Relaxed crystal structures

Mg2GeO4 (Imma), relaxed in r2SCAN:
{"group": "Imma", "cell": {"a": 5.817, "b": 11.76, "c": 8.375}, "sites": [["Mg", "4a", 0, 0, 0], ["Mg", "4e", 0, 0.25, 0.9783], ["Mg", "8g", 0.25, 0.1307, 0.25], ["Ge", "8h", 0, 0.1169, 0.6187], ["O", "4e", 0, 0.25, 0.2217], ["O", "4e", 0, 0.25, 0.7307], ["O", "8h", 0, 1.0005, 0.2497], ["O", "16j", 0.2483, 0.1231, 0.9977]]}

Mg2TiO4 (P-3), relaxed in r2SCAN:
{"group": "P-3", "cell": {"a": 5.139, "c": 14.182}, "sites": [["O", "1a", 0, 0, 0], ["O", "2d", "1/3", "2/3", 0.002], ["Mg", "6g", 0.3255, -0.0033, 0.0856], ["O", "6g", 0.6458, 0.0132, 0.169], ["Mg", "2d", "1/3", "2/3", 0.2593], ["Ti", "2d", "2/3", "1/3", 0.2527], ["O", "6g", 0.3419, 0.0188, 0.328], ["Ti", "2c", 0, 0, 0.3727], ["O", "1b", 0, 0, 0.5]]}

Mg2TiO4 (P1), relaxed in r2SCAN:
{"group": "P1", "cell": {"a": 5.117, "b": 5.117, "c": 16.553, "alpha": 91.3, "beta": 83.09, "gamma": 119.37}, "sites": [["O", "1a", 0, 0.999, 0.003], ["Ti", "1a", 0.1337, 0.8889, 0.0779], ["O", "1a", 0.4933, 0.9245, 0.1522], ["O", "1a", 0.149, 0.2672, 0.1518], ["O", "1a", 0.7894, 0.5634, 0.1473], ["Ti", "1a", 0.4427, 0.5744, 0.2048], ["Ti", "1a", 0.7827, 0.2344, 0.205], ["O", "1a", 0.723, 0.9072, 0.2824], ["O", "1a", 0.0916, 0.538, 0.2823], ["O", "1a", 0.4624, 0.278, 0.2827], ["Mg", "1a", 0.3849, 0.8963, 0.3598], ["Mg", "1a", 0.0569, 0.2242, 0.3598], ["Mg", "1a", 0.7307, 0.57, 0.3586], ["O", "1a", 0.0265, 0.8859, 0.4264], ["O", "1a", 0.3573, 0.5532, 0.4294], ["O", "1a", 0.6904, 0.2177, 0.4294], ["Mg", "1a", 0.6566, 0.8747, 0.5075], ["Mg", "1a", -0.0126, 0.5377, 0.5074], ["Mg", "1a", 0.327, 0.2139, 0.5074], ["O", "1a", 0.2903, 0.8646, 0.5783], ["O", "1a", -0.0418, 0.1959, 0.576], ["O", "1a", 0.6264, 0.5328, 0.5746], ["Mg", "1a", -0.0633, 0.8576, 0.6555], ["Mg", "1a", 0.2514, 0.528, 0.6554], ["Mg", "1a", 0.5797, 0.1764, 0.6557], ["O", "1a", 0.5806, 0.8339, 0.7229], ["O", "1a", 0.2362, 0.2091, 0.723], ["O", "1a", 0.8585, 0.4863, 0.7221], ["Ti", "1a", 0.5245, 0.5131, 0.8002], ["Mg", "1a", -0.1383, 0.171, 0.8023], ["O", "1a", 0.826, 0.7965, 0.8582], ["O", "1a", 0.1825, 0.5123, 0.858], ["O", "1a", 0.4838, 0.1629, 0.8625], ["Ti", "1a", 0.156, 0.8355, 0.9089], ["O", "1a", 0.278, 0.7272, 1.0063]]}

Mg10Ga2TiV2O20 (P1), no spin, relaxed in r2SCAN:
{"group": "P1", "cell": {"a": 5.124, "b": 5.124, "c": 16.499, "alpha": 83.99, "beta": 92.99, "gamma": 120}, "sites": [["O", "1a", 0.035, 0.964, 0.003], ["V", "1a", 0.0355, 0.9325, 0.0989], ["O", "1a", 0.3682, 0.9218, 0.1347], ["O", "1a", 0.0342, 0.2517, 0.1347], ["O", "1a", 0.7043, 0.588, 0.1347], ["Ga", "1a", 0.3688, 0.567, 0.1954], ["Ga", "1a", 0.7021, 0.2332, 0.1962], ["O", "1a", 0.6704, 0.8746, 0.2692], ["O", "1a", 0.0356, 0.51, 0.2693], ["O", "1a", 0.4004, 0.2402, 0.2692], ["Mg", "1a", 0.3602, 0.8502, 0.3415], ["Mg", "1a", 0.0358, 0.1751, 0.3413], ["Mg", "1a", 0.7109, 0.5261, 0.3413], ["O", "1a", 0.0365, 0.8264, 0.4136], ["O", "1a", 0.3681, 0.4925, 0.4163], ["O", "1a", 0.7012, 0.1569, 0.4163], ["Mg", "1a", 0.7017, 0.7995, 0.4893], ["Mg", "1a", 0.0329, 0.4627, 0.4893], ["Mg", "1a", 0.372, 0.1386, 0.4893], ["O", "1a", 0.3681, 0.7748, 0.565], ["O", "1a", 0.0356, 0.1076, 0.5631], ["O", "1a", 0.7036, 0.4439, 0.5616], ["Mg", "1a", 0.045, 0.7532, 0.6372], ["Mg", "1a", 0.3658, 0.4237, 0.6374], ["Mg", "1a", 0.6954, 0.0738, 0.6374], ["O", "1a", 0.7257, 0.7143, 0.7093], ["O", "1a", 0.3808, 0.0949, 0.7093], ["O", "1a", 1.0003, 0.369, 0.7093], ["Ti", "1a", 0.7023, 0.3686, 0.7812], ["Mg", "1a", 0.0357, 0.0327, 0.7887], ["O", "1a", 1.0322, 0.6589, 0.8458], ["O", "1a", 0.3903, 0.3643, 0.846], ["O", "1a", 0.6846, 0.017, 0.8458], ["V", "1a", 0.369, 0.6677, 0.883], ["O", "1a", 0.3686, 0.6363, 0.979]]}

Mg2VO4 (Cm), relaxed in r2SCAN:
{"group": "Cm", "cell": {"a": 15.426, "b": 2.942, "c": 11.792, "beta": 125.19}, "sites": [["V", "2a", 0.0333, 0, 0.025], ["V", "2a", 0.321, 0, 0.9965], ["V", "2a", 0.329, 0, 0.4873], ["Mg", "2a", 0.0152, 0, 0.765], ["Mg", "2a", 0.0029, 0, 0.4872], ["Mg", "2a", 0.0074, 0, 0.2521], ["Mg", "2a", 0.6684, 0, 0.7434], ["Mg", "2a", 0.6762, 0, 0.5076], ["Mg", "2a", 0.3411, 0, 0.7585], ["O", "2a", 0.1575, 0, 0.1235], ["O", "2a", 0.5, 0, 0.8815], ["O", "2a", 0.4915, 0, 0.1061], ["O", "2a", 0.5062, 0, 0.6315], ["O", "2a", 0.5208, 0, 0.3813], ["O", "2a", 0.1811, 0, 0.8709], ["O", "2a", 0.1925, 0, 0.4032], ["O", "2a", 0.1765, 0, 0.6297], ["O", "2a", 0.8482, 0, 0.108], ["O", "2a", 0.8512, 0, 0.4116], ["O", "2a", 0.834, 0, 0.8777], ["O", "2a", 0.8451, 0, 0.6312]]}

Mg2TiO4 (Cm), relaxed in r2SCAN:
{"group": "Cm", "cell": {"a": 15.446, "b": 2.973, "c": 11.876, "beta": 125.69}, "sites": [["Ti", "2a", 0.0333, 0, 0.025], ["Ti", "2a", 0.3189, 0, 0.9998], ["Ti", "2a", 0.3236, 0, 0.4791], ["Mg", "2a", 0.0113, 0, 0.76], ["Mg", "2a", -0.0009, 0, 0.4848], ["Mg", "2a", 0.0101, 0, 0.2569], ["Mg", "2a", 0.6643, 0, 0.7413], ["Mg", "2a", 0.6715, 0, 0.5061], ["Mg", "2a", 0.3369, 0, 0.7562], ["O", "2a", 0.1614, 0, 0.1247], ["O", "2a", 0.4976, 0, 0.879], ["O", "2a", 0.4933, 0, 0.1093], ["O", "2a", 0.5002, 0, 0.6257], ["O", "2a", 0.5144, 0, 0.3791], ["O", "2a", 0.1751, 0, 0.865], ["O", "2a", 0.1829, 0, 0.4001], ["O", "2a", 0.1718, 0, 0.6275], ["O", "2a", 0.8456, 0, 0.108], ["O", "2a", 0.8431, 0, 0.4043], ["O", "2a", 0.8301, 0, 0.8751], ["O", "2a", 0.8401, 0, 0.6279]]}

Mg2VO4 (P21/m), relaxed in r2SCAN:
{"group": "P2_1/m", "cell": {"a": 11.634, "b": 2.923, "c": 10.306, "beta": 124.19}, "sites": [["V", "2e", 0.7672, 0.25, 0.6615], ["V", "2e", 0.752, 0.25, 0.0963], ["Mg", "2e", -0.003, 0.25, 0.6277], ["Mg", "2e", 0.5091, 0.25, 0.6367], ["Mg", "2e", 0.2538, 0.25, 0.6303], ["Mg", "2e", 0.4964, 0.75, 0.8752], ["O", "2e", 0.8569, 0.25, 0.8447], ["O", "2e", 0.858, 0.75, 0.6078], ["O", "2e", 0.6246, 0.75, 0.6091], ["O", "2e", 0.1264, 0.75, 0.6304], ["O", "2e", 0.3869, 0.75, 0.6438], ["O", "2e", 0.6227, 0.25, 0.8918], ["O", "2e", 0.8641, 0.75, 0.1379], ["O", "2e", 0.6308, 0.75, 0.1209]]}

Mg2VO4 (Imma), relaxed in r2SCAN:
{"group": "Imma", "cell": {"a": 5.925, "b": 5.967, "c": 8.271}, "sites": [["Mg", "4a", 0, 0, 0], ["Mg", "4e", 0, 0.25, 0.6178], ["V", "4c", 0.25, 0.25, 0.25], ["O", "8h", 0, 0.024, 0.2482], ["O", "8i", 0.2364, 0.25, 0.0261]]}

Mg2VO4 (P4122), relaxed in r2SCAN:
{"group": "P4_122", "cell": {"a": 5.901, "c": 8.43}, "sites": [["Mg", "4a", 0, 0.2523, 0], ["Mg", "4c", 0.2514, 0.2514, 0.375], ["V", "4b", 0.5, 0.2437, 0], ["O", "8d", 0.0289, 0.2657, 0.7518], ["O", "8d", 0.2645, 0.4833, 0.9835]]}
